Relaxed surfaces of CsTl3F4 (Pm)

Miller indices refer to the conventional cell with roughly a = 18.1 Å, b = 5.3 Å, c = 5.6 Å, beta = 90.3°. A slab's termination, or an adsorbate's site, needn't be the most stable one. Unless it was free, the lattice is the bulk crystal's, which may come from another functional.

A (10-1) slab (6 Cs, 24 F and 18 Tl atoms), relaxed in r2SCAN+rVV10 with the first 18 atoms held:
48
Lattice="5.3294 0 0 0 18.5483 0 0 0 26.4852" pbc="T T F"
Cs 2.665 18.407 11.083
Tl 0 11.72 11.774
Tl 0 2.555 11.892
F 2.665 11.104 12.088
F 0 5.006 12.229
F 2.665 2.906 12.469
Cs 2.665 14.54 12.736
F 0 15.392 12.737
Tl 2.665 5.322 12.864
Tl 0 8.018 13.621
Tl 0 17.627 13.631
F 2.665 17.233 13.702
F 0 10.503 13.944
F 2.665 8.425 14.254
F 0 2.514 14.407
Tl 2.665 10.832 14.593
Tl 2.665 1.685 14.694
Cs 0 13.668 15.263
Tl 0 1.361 8.292
Tl 2.665 12.551 8.257
Tl 2.665 4.03 8.401
Tl 0 9.876 8.408
F 0 12.222 8.934
F 2.665 1.739 8.985
F 2.665 10.247 9.091
F 0 3.741 9.265
Cs 0 15.238 9.687
F 2.665 14.31 9.922
F 0 18.173 9.954
Tl 0 6.064 10.063
F 2.665 5.379 10.44
F 0 9.527 10.836
Tl 2.665 8.881 11.088
Tl 0 4.789 15.327
F 2.665 3.956 15.664
F 0 16.573 15.747
F 0 8.036 16.078
F 2.665 14.086 16.093
Tl 2.665 7.328 16.403
Cs 2.665 16.853 16.612
Tl 0 1.21 16.865
F 2.665 9.539 17.342
F 2.665 1.457 17.492
F 0 3.499 17.453
F 0 11.702 17.462
Tl 2.665 3.799 18.089
Tl 0 9.389 18.066
Cs 2.665 12.268 18.203

A (210) slab (9 Cs, 36 F and 27 Tl atoms), relaxed in r2SCAN+rVV10 with the first 27 atoms held:
72
Lattice="5.6798 0 0 -0.2552 20.6935 0 0 0 30.0126" pbc="T T F"
Tl 5.52 11.399 12.687
Tl 2.727 1.171 12.758
F 5.158 1.625 13.031
F 5.446 17.695 13.361
Tl -0.04 7.515 13.461
Cs 2.567 17.94 13.508
F 3.204 7.909 13.698
F 2.334 3.171 13.959
Tl 2.52 13.813 14.137
Tl 5.576 3.743 14.303
F 4.813 14.236 14.391
F 0.289 9.594 14.711
Tl 2.774 10.038 14.977
Tl -0.253 20.514 15.055
F 3.208 0.225 15.298
F 2.319 15.869 15.372
Tl 2.711 6.059 15.695
Cs 5.238 16.649 15.841
F 5.125 6.561 15.997
F 0.383 1.879 16.292
Cs -0.145 12.439 16.42
Tl 2.829 2.353 16.577
F 2.703 12.746 16.604
F 2.257 8.057 16.896
Tl 5.52 8.654 17.255
Tl 2.472 19.12 17.326
F 4.903 19.574 17.599
Tl 2.928 3.713 8.438
Cs 2.28 20.589 8.409
F 5.264 0.574 8.821
F 5.222 4.28 8.86
Tl -0.088 10.029 9.094
F 3.227 10.469 9.505
Tl 2.548 16.667 9.538
F 2.394 5.623 9.706
F 4.835 17.07 9.705
Tl 0.043 6.295 10.008
F 0.359 12.077 10.314
Tl 0.178 2.423 10.452
Tl 2.763 12.536 10.619
F 2.372 18.858 10.64
F 3.353 2.844 10.776
Cs 5.23 19.424 11.093
Tl 2.696 8.637 11.182
F 5.165 9.287 11.486
Cs 5.484 15.179 11.702
F 2.645 15.676 11.786
F 0.508 4.762 11.936
Tl 2.984 5.002 12.108
F 2.263 10.753 12.419
Tl 0.135 4.882 17.914
F 3.373 4.995 18.183
F 5.371 14.924 18.226
Cs 2.524 15.135 18.187
F 2.376 0.466 18.528
Tl 5.552 1.151 18.795
Tl 2.575 11.048 18.83
F 4.991 11.256 19.129
F 0.293 6.954 19.476
Tl 2.904 7.383 19.455
Tl 5.388 17.968 19.524
F 2.967 18.431 19.728
Tl 2.861 3.462 20.039
F 2.436 13.026 20.208
F 5.277 3.939 20.32
Cs 5.289 13.58 20.633
F 0.156 20.065 20.562
Tl 2.533 20.497 20.937
F 2.704 9.513 20.988
F 2.399 5.474 21.184
Cs -0.117 9.538 21.257
Tl 0.046 5.788 21.694

A (101) slab (6 Cs, 24 F and 18 Tl atoms), relaxed in r2SCAN+rVV10 with the first 17 atoms held:
48
Lattice="5.3294 0 0 0 18.7039 0 0 0 26.4857" pbc="T T F"
Tl 0 7.844 11.9
Tl 0 17.038 11.868
F 2.665 8.465 12.166
F 0 14.702 12.235
F 0 4.48 12.28
F 2.665 16.719 12.481
Cs 2.665 5.179 12.808
Tl 2.665 14.245 12.909
Cs 0 1.946 13.576
F 2.665 2.374 13.652
Tl 0 11.626 13.661
F 0 9.271 13.971
F 2.665 11.254 14.306
F 0 17.308 14.341
Tl 2.665 8.763 14.686
Tl 2.665 17.953 14.678
Tl 0 6.023 15.335
Cs 0 18.504 8.213
Tl 2.665 15.505 8.448
Tl 0 9.945 8.534
F 2.665 17.834 8.889
F 2.665 9.537 9.149
F 0 7.691 9.19
F 0 15.738 9.201
Tl 2.665 7.082 9.434
Tl 0 4.222 9.858
Tl 0 13.499 10.108
F 2.665 4.061 10.223
F 0 1.778 10.266
F 2.665 14.179 10.503
Cs 2.665 1.264 10.917
F 0 10.139 10.999
Tl 2.665 10.774 11.227
Tl 0 14.946 15.294
F 2.665 15.724 15.668
F 2.665 5.693 15.897
F 0 3.703 16.094
F 0 11.64 16.166
Cs 2.665 2.912 16.499
Tl 2.665 12.281 16.458
Tl 0 18.543 16.923
F 2.665 10.017 17.348
F 0 7.653 17.355
F 0 16.28 17.445
F 2.665 18.239 17.486
Tl 0 10.057 17.974
Tl 2.665 15.907 18.095
Cs 2.665 7.209 18.189

A (100) slab (3 Cs, 12 F and 9 Tl atoms), relaxed in r2SCAN+rVV10 with the first 8 atoms held:
24
Lattice="5.3294 0 0 0 5.6798 0 0 0 31.4147" pbc="T T F"
Tl 0 2.52 14.034
Cs 2.665 5.535 14.032
F 2.665 2.703 14.39
F 0 4.813 14.528
F 0 2.319 16.432
F 2.665 5.446 16.961
Cs 2.665 2.567 17.247
Cs 0 5.238 17.342
Tl 0 2.717 8.101
Tl 2.665 5.602 8.208
F 2.665 3.163 8.729
F 0 5.133 8.761
F 0 2.257 10.46
F 2.665 0.274 10.646
Tl 2.665 2.76 11.138
Tl 0 5.526 11.142
Tl 0 2.478 20.213
Tl 2.665 5.417 20.193
F 2.665 2.934 20.77
F 0 4.924 20.788
F 2.665 0.134 22.622
F 0 2.1 22.579
Tl 2.665 2.558 23.177
Tl 0 5.342 23.187

A (110) slab (6 Cs, 24 F and 18 Tl atoms), relaxed in r2SCAN+rVV10 with the first 20 atoms held:
48
Lattice="5.6798 0 0 -0.2552 18.5207 0 0 0 26.675" pbc="T T F"
F 0.022 0.483 11.584
Tl 2.711 9.837 11.612
Cs 2.822 0.758 11.667
F 5.125 10.398 11.781
F 2.257 12.07 12.283
Tl 0.002 3.633 12.531
Tl -0.16 12.737 12.484
F 3.208 4.085 12.667
F 0.383 5.933 13.222
Tl 2.52 15.434 13.294
Tl 2.829 6.463 13.381
F 4.813 15.907 13.436
F 2.319 17.731 13.984
Cs 5.493 0.082 14.246
Tl -0.04 9.163 14.192
F 3.204 9.604 14.325
F 0.289 11.487 14.89
Tl 2.774 11.982 15.039
Tl 2.727 2.842 15.076
F 5.158 3.349 15.228
Tl 2.561 17.536 8.01
F 4.893 17.708 8.226
Cs 5.637 1.782 8.834
F 2.79 1.343 8.873
Tl -0.089 10.655 9.263
F 3.243 11.17 9.569
F 0.316 12.901 10.012
Tl 2.76 4.313 10.096
Tl 2.732 13.492 10.134
F 5.164 4.832 10.348
F 2.605 16.741 10.36
Cs -0.222 16.24 10.533
F 2.281 6.519 10.951
Tl -0.084 7.151 10.983
F 2.343 5.086 15.806
F 2.56 15.052 15.768
Tl 5.525 5.769 15.899
Cs 5.399 14.833 15.989
Tl 2.704 8.369 16.486
F 5.055 9.042 16.697
F 5.334 17.525 16.947
Cs 2.496 17.685 16.954
F 2.181 10.6 17.124
Tl -0.131 11.219 17.418
Tl 5.629 2.161 17.511
F 3.187 2.656 17.573
F 0.374 4.487 18.01
Tl 2.758 4.942 18.297

A (301) slab (9 Cs, 36 F and 27 Tl atoms), relaxed in r2SCAN+rVV10 with the first 24 atoms held:
72
Lattice="5.3294 0 0 0 24.7733 0 0 0 26.8877" pbc="T T F"
F 2.665 7.011 12.329
Tl 0 11.029 12.257
Cs 0 6.593 12.446
Tl 0 15.14 12.439
F 2.665 15.814 12.408
Tl 0 19.311 12.38
Tl 0 2.598 12.478
Tl 0 23.247 12.545
F 2.665 23.997 12.493
F 2.665 10.902 12.636
F 2.665 19.257 13.122
F 2.665 2.577 13.169
F 0 17.326 13.684
F 0 0.653 13.825
F 0 9.172 13.787
F 0 12.276 14.244
Cs 2.665 13.135 14.415
Cs 2.665 8.761 14.534
Tl 2.665 17.179 14.548
F 0 20.578 14.518
Tl 2.665 21.287 14.546
Tl 2.665 0.535 14.631
F 0 3.915 14.588
Tl 2.665 4.643 14.611
Cs 0 2.954 7.679
Tl 0 6.914 8.087
F 2.665 2.388 8.365
Tl 0 15.499 8.387
F 2.665 6.748 8.529
Tl 0 23.649 8.493
Tl 0 11.328 8.619
Tl 0 19.523 8.685
F 2.665 11.756 8.803
F 2.665 20.006 8.827
F 2.665 15.392 9.125
F 2.665 23.475 9.2
F 0 5.014 9.649
F 0 13.52 9.754
F 0 21.644 9.853
F 0 8.289 10.039
Cs 2.665 9.054 10.211
Cs 2.665 4.69 10.347
Tl 2.665 0.848 10.46
F 0 16.72 10.544
Tl 2.665 17.427 10.477
F 0 0.015 10.632
Tl 2.665 13.344 10.566
Tl 2.665 21.549 10.664
Tl 0 6.531 16.447
Tl 0 19.054 16.377
Tl 0 23.167 16.35
Tl 0 2.419 16.533
Cs 0 10.553 16.547
F 2.665 3.085 16.601
Tl 0 15.008 16.57
F 2.665 19.681 16.586
F 2.665 14.829 16.963
F 2.665 6.508 17.127
F 2.665 23.08 17.176
F 2.665 10.173 17.46
F 0 21.118 17.736
F 0 4.557 17.833
F 0 13.043 17.938
F 0 8.08 18.242
F 0 24.615 18.253
Tl 2.665 0.436 18.353
Tl 2.665 21.133 18.55
Tl 2.665 4.521 18.589
F 0 16.253 18.598
Cs 2.665 17.156 18.568
Tl 2.665 8.27 18.917
Cs 2.665 12.795 18.875

A (010) slab (6 Cs, 24 F and 18 Tl atoms), relaxed in r2SCAN+rVV10 with the first 24 atoms held:
48
Lattice="5.6798 0 0 -0.2552 17.7373 0 0 0 24.3741" pbc="T T F"
F 2.574 0.776 10.855
Cs 5.493 1.687 10.855
Tl 2.727 4.569 10.855
F 5.158 5.099 10.855
F 2.334 6.902 10.855
Tl -0.104 7.569 10.855
Tl 2.711 10.272 10.855
F 5.125 10.857 10.855
F 2.257 12.603 10.855
Tl -0.16 13.299 10.855
Tl 2.52 16.115 10.855
F 4.813 16.609 10.855
F 0.022 1.305 13.519
Cs 2.822 1.592 13.519
Tl 0.002 4.594 13.519
F 3.208 5.066 13.519
F 0.383 6.995 13.519
Tl 2.829 7.549 13.519
Tl -0.04 10.369 13.519
F 3.204 10.828 13.519
F 0.289 12.795 13.519
Tl 2.774 13.312 13.519
Cs -0.145 16.114 13.519
F 2.703 16.471 13.519
F 5.617 1.444 7.981
Cs 2.774 1.566 7.979
Cs 5.439 16.252 8.044
Tl -0.025 4.577 8.306
F 2.606 16.49 8.255
F 3.23 5.085 8.432
Tl 2.822 7.518 8.373
Tl -0.049 10.428 8.368
F 0.345 12.833 8.388
Tl 2.765 13.36 8.444
F 0.446 6.962 8.461
F 3.254 10.936 8.477
F 2.276 6.848 15.909
F 5.057 10.882 15.922
F 2.246 12.6 15.902
Tl 2.746 4.548 15.996
F 5.112 5.118 15.95
Tl -0.097 7.535 16.003
Tl 2.705 10.282 15.97
Tl -0.132 13.285 16.126
Tl 2.576 16.157 16.12
F 2.744 0.808 16.274
F 4.907 16.423 16.268
Cs 5.6 1.422 16.484

A (001) slab (6 Cs, 24 F and 18 Tl atoms), relaxed in r2SCAN+rVV10 with the first 24 atoms held:
48
Lattice="5.3294 0 0 0 17.7392 0 0 0 26.0458" pbc="T T F"
F 0 5.252 11.256
F 0 10.954 11.251
F 0 17.082 11.403
Tl 0 1.744 11.569
Tl 0 13.291 11.61
Tl 0 7.589 11.676
Cs 2.665 16.27 11.662
F 2.665 1.39 11.757
Tl 2.665 4.55 11.783
Tl 2.665 10.313 11.754
F 2.665 12.801 12.098
F 2.665 7.04 12.177
F 0 1.283 13.869
F 0 12.797 14.048
F 0 7.039 14.098
Cs 0 16.213 14.335
Tl 0 4.603 14.529
Tl 0 10.333 14.502
F 2.665 16.598 14.537
Cs 2.665 1.788 14.584
Tl 2.665 7.534 14.606
Tl 2.665 13.309 14.565
F 2.665 5.114 14.97
F 2.665 10.913 14.98
Tl 2.665 12.951 7.989
F 0 1.038 8.432
Cs 0 15.992 8.617
Cs 2.665 1.816 8.802
Tl 0 10.476 8.84
F 0 12.873 8.765
Tl 0 4.699 8.869
F 0 7.065 8.931
F 2.665 15.044 9.062
Tl 2.665 7.559 9.253
F 2.665 5.086 9.366
F 2.665 10.873 9.438
F 0 5.308 16.897
F 0 11.051 16.907
Tl 0 7.671 17.045
Tl 0 13.377 16.958
F 0 17.146 17.151
Tl 0 1.734 17.299
F 2.665 7.141 17.362
Tl 2.665 10.511 17.425
F 2.665 12.958 17.406
F 2.665 1.388 17.471
Tl 2.665 4.738 17.468
Cs 2.665 16.298 17.489

A (20-1) slab (9 Cs, 36 F and 27 Tl atoms), relaxed in r2SCAN+rVV10 with the first 49 atoms held:
72
Lattice="5.3294 0 0 0 20.9265 0 0 0 35.0283" pbc="T T F"
F 2.665 13.781 12.443
Tl 0 9.579 13.004
F 2.665 8.902 13.148
F 0 0.005 13.157
F 0 16.179 13.198
Tl 2.665 20.056 13.219
Tl 0 5.524 13.827
Cs 2.665 16.216 14.072
F 2.665 5.752 14.544
Cs 2.665 12.052 14.665
Tl 0 1.74 14.778
F 0 7.84 14.783
F 2.665 1.007 14.901
F 0 12.875 14.887
Tl 2.665 7.99 15.496
Tl 0 18.61 15.553
F 0 4.796 16.248
F 2.665 18.799 16.201
Tl 2.665 3.985 16.323
F 2.665 14.402 16.296
Tl 0 14.801 16.33
F 0 20.889 16.514
Cs 0 10.554 16.878
Tl 2.665 0.104 17.21
F 2.665 10.767 17.257
Tl 0 6.565 17.818
F 2.665 5.888 17.962
F 0 13.166 18.012
Tl 2.665 17.042 18.033
F 0 17.917 17.971
Tl 0 2.511 18.641
Cs 2.665 13.202 18.887
F 2.665 2.739 19.358
Cs 2.665 9.038 19.479
F 0 4.826 19.598
Tl 0 19.653 19.593
F 0 9.861 19.701
F 2.665 18.919 19.715
Tl 2.665 4.976 20.31
Tl 0 15.596 20.368
F 2.665 15.786 21.015
Tl 2.665 0.971 21.137
F 0 1.782 21.062
F 2.665 11.389 21.11
Tl 0 11.787 21.144
F 0 17.875 21.329
Cs 0 7.54 21.693
Tl 2.665 18.016 22.024
F 2.665 7.753 22.071
Tl 0 12.412 8.096
F 2.665 12.445 8.874
Tl 0 8.649 9.138
F 0 14.446 9.282
F 2.665 8.761 9.837
Cs 2.665 15.283 9.802
F 0 10.864 10.171
Tl 2.665 11.082 10.808
Tl 2.665 7.032 11.53
F 0 7.757 11.483
F 2.665 17.712 11.592
Tl 0 17.976 11.64
Cs 0 13.44 12.03
Tl 2.665 14.011 22.76
F 0 10.164 22.896
F 0 14.847 22.862
Cs 2.665 10.103 23.749
F 2.665 16.015 24.29
Tl 0 16.831 24.269
Tl 0 12.902 24.782
F 2.665 13.062 25.371
F 0 14.992 25.917
Tl 2.665 15.141 26.578
